Relaxed structures: Pnma PtGe(001) on Fm-3m Cu(111)

3 cells of PtGe(001) on 11 of Cu(111), with [1-10] along [2-31]; the film is strained by −1.0% and −4.4% in the plane and +4.2% along its normal. The learned potential PET-MAD placed the film on the substrate, for up to three pairs of terminations. DFT then relaxed up to 6 Å on each side of the interface, with the rest of the substrate held and the rest of the film rigid, and the same atoms of each slab alone.

The interface (66 Cu, 24 Ge and 24 Pt atoms), relaxed in r2SCAN+rVV10:
114
Lattice="-1.262 6.5574 0 -8.8338 -2.1858 0 0 0 38.4" pbc="T T F"
Cu -7.571 -1.462 7.421
Cu -8.833 0.724 7.421
Cu -6.309 0.724 7.421
Cu -3.785 0.724 7.421
Cu -1.261 0.724 7.421
Cu -7.571 2.909 7.421
Cu -5.047 2.909 7.421
Cu -2.523 2.909 7.421
Cu -6.309 5.095 7.421
Cu -3.785 5.095 7.421
Cu -1.261 5.095 7.421
Cu -8.834 -0.734 9.448
Cu -6.31 -0.734 9.448
Cu -3.786 -0.734 9.448
Cu -7.572 1.452 9.448
Cu -5.048 1.452 9.448
Cu -2.524 1.452 9.448
Cu -8.834 3.638 9.448
Cu -6.31 3.638 9.448
Cu -3.786 3.638 9.448
Cu -1.262 3.638 9.448
Cu -2.524 5.824 9.448
Cu -8.829 -2.184 11.481
Cu -7.567 0.002 11.481
Cu -5.043 0.002 11.481
Cu -2.519 0.002 11.481
Cu -8.829 2.188 11.481
Cu -6.305 2.188 11.481
Cu -3.781 2.188 11.481
Cu -1.257 2.188 11.481
Cu -7.567 4.374 11.481
Cu -5.043 4.374 11.481
Cu -2.519 4.374 11.481
Cu -7.578 -1.449 13.529
Cu -8.835 0.731 13.54
Cu -6.301 0.719 13.53
Cu -3.791 0.729 13.52
Cu -1.255 0.724 13.543
Cu -7.565 2.909 13.532
Cu -5.051 2.923 13.546
Cu -2.533 2.917 13.518
Cu -6.32 5.096 13.529
Cu -3.781 5.106 13.529
Cu -1.26 5.091 13.529
Cu -3.809 -0.745 15.534
Cu -2.526 1.451 15.547
Cu -8.821 3.643 15.544
Cu -8.838 -0.711 15.619
Cu -6.333 -0.747 15.603
Cu -7.536 1.427 15.564
Cu -5.041 1.465 15.58
Cu -6.318 3.649 15.616
Cu -1.309 3.601 15.576
Cu -3.787 3.672 15.6
Cu -2.481 5.789 15.592
Cu -8.867 2.099 17.433
Cu -2.552 -0.057 17.467
Cu -5.047 -0.011 17.579
Cu -3.74 2.228 17.577
Cu -10.039 4.359 17.597
Cu -1.248 2.134 17.735
Cu -6.326 2.212 17.662
Cu -7.548 4.408 17.732
Cu -5.034 4.394 17.679
Cu -7.549 0.011 17.764
Cu -2.488 4.343 17.917
Ge -1.477 0.039 19.503
Ge -4.914 1.44 19.503
Ge -8.26 2.893 19.493
Pt -7.978 -1.279 20.045
Pt -2.584 2.406 20.043
Pt -5.954 3.831 20.06
Pt -3.568 -0.185 20.848
Pt -6.96 1.265 20.906
Pt -1.481 4.907 20.875
Ge -5.907 -1.001 21.402
Ge -9.297 0.427 21.368
Ge -3.842 4.096 21.377
Ge -2.945 1.466 22.506
Ge -6.312 2.926 22.532
Ge -9.664 4.372 22.52
Pt -5.28 0.546 23.281
Pt -8.663 1.993 23.269
Pt -3.184 5.635 23.265
Pt -0.884 1.642 23.905
Pt -4.244 3.109 23.916
Pt -7.609 4.571 23.925
Ge -7.38 0.312 24.622
Ge -1.906 3.95 24.623
Ge -5.264 5.411 24.625
Ge -1.499 0.082 25.694
Ge -4.864 1.539 25.694
Ge -8.23 2.996 25.694
Pt -8.008 -1.291 26.45
Pt -2.54 2.352 26.45
Pt -5.905 3.809 26.45
Pt -3.601 -0.203 27.009
Pt -6.966 1.255 27.009
Pt -1.497 4.898 27.009
Ge -5.902 -0.98 27.814
Ge -9.267 0.478 27.814
Ge -3.798 4.121 27.814
Ge -2.984 1.299 28.912
Ge -6.349 2.757 28.912
Ge -9.714 4.214 28.912
Pt -5.292 0.53 29.721
Pt -8.657 1.988 29.721
Pt -3.188 5.631 29.721
Pt -0.838 1.657 30.062
Pt -4.204 3.114 30.062
Pt -7.569 4.571 30.062
Ge -7.4 0.224 31.016
Ge -1.932 3.867 31.016
Ge -5.297 5.324 31.016

The strained slab of Pnma PtGe(001) alone (24 Ge and 24 Pt atoms), relaxed in r2SCAN+rVV10:
48
Lattice="-1.262 6.5574 0 -8.8338 -2.1858 0 0 0 25.6" pbc="T T F"
Ge -1.659 0.256 6.877
Ge -4.596 2.02 6.944
Ge -7.952 3.336 6.992
Pt -1.427 4.977 7.515
Pt -2.264 2.399 7.928
Pt -5.813 3.984 8.007
Pt -8.247 -1.14 8.056
Pt -3.752 0.091 8.335
Pt -6.57 1.349 8.348
Ge -8.986 1.092 8.821
Ge -3.534 4.53 8.793
Ge -5.997 -0.939 9.113
Ge -9.809 4.164 10.125
Ge -2.877 1.514 10.201
Ge -6.246 2.914 10.253
Pt -5.223 0.581 11.007
Pt -8.61 2.063 11.033
Pt -3.222 5.676 10.979
Pt -0.83 1.632 11.646
Pt -7.655 4.627 11.575
Pt -4.208 3.118 11.672
Ge -7.364 0.315 12.324
Ge -1.902 3.923 12.299
Ge -5.295 5.372 12.331
Ge -1.5 0.098 13.421
Ge -4.865 1.555 13.421
Ge -8.23 3.012 13.421
Pt -8.009 -1.275 14.176
Pt -2.541 2.368 14.176
Pt -5.906 3.825 14.176
Pt -3.601 -0.186 14.736
Pt -6.966 1.271 14.736
Pt -1.498 4.914 14.736
Ge -5.902 -0.964 15.54
Ge -9.267 0.494 15.54
Ge -3.799 4.137 15.54
Ge -2.984 1.316 16.639
Ge -6.35 2.773 16.639
Ge -9.715 4.23 16.639
Pt -5.292 0.546 17.448
Pt -8.658 2.004 17.448
Pt -3.189 5.647 17.448
Pt -0.839 1.673 17.789
Pt -4.204 3.13 17.789
Pt -7.569 4.587 17.789
Ge -7.401 0.24 18.743
Ge -1.932 3.883 18.743
Ge -5.298 5.341 18.743
